Relaxed surfaces of AgTe (Pbca)

Miller indices refer to the conventional cell with roughly a = 6.3 Å, b = 8.1 Å, c = 8.4 Å. A slab's termination, or an adsorbate's site, needn't be the most stable one. Unless it was free, the lattice is the bulk crystal's, which may come from another functional.

A (001) slab (16 Ag and 16 Te atoms), relaxed in r2SCAN+rVV10:
32
Lattice="6.4179 0 0 0 8.1337 0 0 0 28.9407" pbc="T T F"
Te 3.927 0.386 7.254
Te 5.699 4.453 7.254
Ag 3.468 2.956 8.098
Ag 6.159 7.023 8.098
Te 0.93 3.254 9.19
Te 2.279 7.321 9.19
Ag 5.502 1.239 9.478
Ag 4.124 5.306 9.478
Ag 2.855 1.03 11.185
Ag 0.354 5.097 11.185
Te 4.119 3.457 11.584
Te 5.508 7.524 11.584
Te 0.918 0.719 13.255
Te 2.291 4.785 13.255
Ag 6.179 3.226 13.452
Ag 3.447 7.293 13.452
Ag 2.97 3.226 15.489
Ag 0.238 7.293 15.489
Te 4.127 0.719 15.685
Te 5.5 4.785 15.685
Te 0.91 3.457 17.356
Te 2.299 7.524 17.356
Ag 6.064 1.03 17.755
Ag 3.563 5.097 17.755
Ag 2.293 1.239 19.463
Ag 0.915 5.306 19.463
Te 4.139 3.254 19.751
Te 5.488 7.321 19.751
Ag 0.259 2.956 20.842
Ag 2.95 7.023 20.842
Te 0.718 0.386 21.687
Te 2.49 4.453 21.687

A (010) slab (16 Ag and 16 Te atoms), relaxed in r2SCAN+rVV10:
32
Lattice="6.4179 0 0 0 8.2852 0 0 0 28.5276" pbc="T T F"
Te 5.583 0.813 7.307
Te 2.374 3.329 7.307
Ag 0.328 4.873 8.052
Ag 3.537 7.555 8.052
Te 4.101 4.947 8.779
Te 0.892 7.481 8.779
Ag 2.563 1.559 9.381
Ag 5.772 2.583 9.381
Ag 2.989 5.1 11.319
Ag 6.198 7.328 11.319
Te 4.109 0.904 11.557
Te 0.9 3.239 11.557
Te 5.546 5.046 12.834
Te 2.338 7.382 12.834
Ag 0.448 1.147 13.31
Ag 3.657 2.996 13.31
Ag 0.448 5.289 15.218
Ag 3.657 7.138 15.218
Te 5.546 0.904 15.694
Te 2.338 3.239 15.694
Te 4.109 5.046 16.971
Te 0.9 7.382 16.971
Ag 2.989 0.958 17.209
Ag 6.198 3.185 17.209
Ag 2.563 5.702 19.146
Ag 5.772 6.726 19.146
Te 4.101 0.804 19.749
Te 0.892 3.338 19.749
Ag 0.328 0.73 20.476
Ag 3.537 3.412 20.476
Te 5.583 4.956 21.221
Te 2.374 7.472 21.221

A (100) slab (16 Ag and 16 Te atoms), relaxed in r2SCAN+rVV10:
32
Lattice="8.1337 0 0 0 8.2852 0 0 0 25.802" pbc="T T F"
Te 4.748 3.218 7.008
Te 7.453 7.361 7.008
Ag 3.122 1.429 8.233
Ag 0.945 5.572 8.233
Ag 6.903 2.947 8.615
Ag 5.297 7.09 8.615
Te 0.544 0.838 8.81
Te 3.523 4.981 8.81
Te 4.712 0.788 10.483
Te 7.489 4.931 10.483
Ag 3.091 3.088 10.864
Ag 0.976 7.231 10.864
Ag 7.25 1.057 11.53
Ag 4.951 5.199 11.53
Te 0.706 3.216 12.244
Te 3.36 7.359 12.244
Te 4.773 3.216 13.558
Te 7.427 7.359 13.558
Ag 3.183 1.057 14.272
Ag 0.884 5.199 14.272
Ag 7.158 3.088 14.938
Ag 5.042 7.231 14.938
Te 0.645 0.788 15.319
Te 3.422 4.931 15.319
Te 4.611 0.838 16.992
Te 7.589 4.981 16.992
Ag 2.836 2.947 17.187
Ag 1.23 7.09 17.187
Ag 7.189 1.429 17.569
Ag 5.011 5.572 17.569
Te 0.681 3.218 18.794
Te 3.386 7.361 18.794

A (121) slab (32 Ag and 32 Te atoms), relaxed in r2SCAN+rVV10:
64
Lattice="10.4802 0 0 2.6198 13.0049 0 0 0 26.102" pbc="T T F"
Te 7.692 7.956 7.157
Te 2.473 8.186 7.456
Te 9.677 2.033 7.875
Te 3.145 3.985 7.866
Ag 5.128 7.93 8.053
Ag 7.16 0.991 8.211
Ag 10.267 7.88 8.251
Te 9.767 4.801 8.397
Ag 7.035 5.659 8.456
Ag 1.857 1.72 8.729
Te 5.687 3.251 8.689
Te 9.283 11.384 8.754
Ag 11.775 10.174 8.872
Ag 6.984 9.779 9.167
Te 5.187 12.128 9.24
Ag 3.279 6.461 9.495
Ag 1.461 4.361 10.219
Ag 9.061 1.089 10.418
Te 2.84 11.639 10.655
Ag 8.575 5.388 10.956
Te 5.762 6.097 11.063
Te 9.894 7.908 11.095
Ag 5.265 2.456 11.269
Te 9.426 12.536 11.307
Ag 6.65 12.777 11.514
Te 6.009 8.828 11.648
Te 2.456 2.243 11.771
Ag 3.169 9.139 11.824
Te 1.781 6.698 11.94
Te 9.086 3.102 12.424
Ag 0.358 0.638 12.687
Ag 10.214 10.269 12.672
Ag 4.881 5.023 13.415
Ag 8.125 8.397 13.43
Te 6.634 2.559 13.678
Te 6.079 11.969 14.162
Te 2.783 3.418 14.331
Ag 4.691 9.527 14.278
Te 12.331 9.839 14.454
Ag 1.209 5.889 14.588
Ag 10.455 3.205 14.833
Te 8.913 6.13 14.794
Te 8.446 10.758 15.007
Te 12.577 12.57 15.039
Ag 7.145 0.273 15.146
Te 5.019 7.028 15.447
Ag 6.659 4.572 15.683
Ag 3.779 1.301 15.883
Ag 4.58 12.205 16.607
Te 2.672 6.539 16.862
Ag 11.356 8.887 16.935
Ag 6.565 8.493 17.23
Te 9.056 7.283 17.348
Te 10.033 2.41 17.413
Ag 3.383 3.942 17.373
Ag 8.685 0.002 17.646
Te 5.953 0.86 17.705
Ag 8.56 4.671 17.891
Ag 8.072 10.786 17.851
Ag 2.732 10.736 18.049
Te 2.094 1.677 18.236
Te 6.043 3.628 18.227
Te 5.387 10.48 18.645
Te 10.648 10.711 18.944
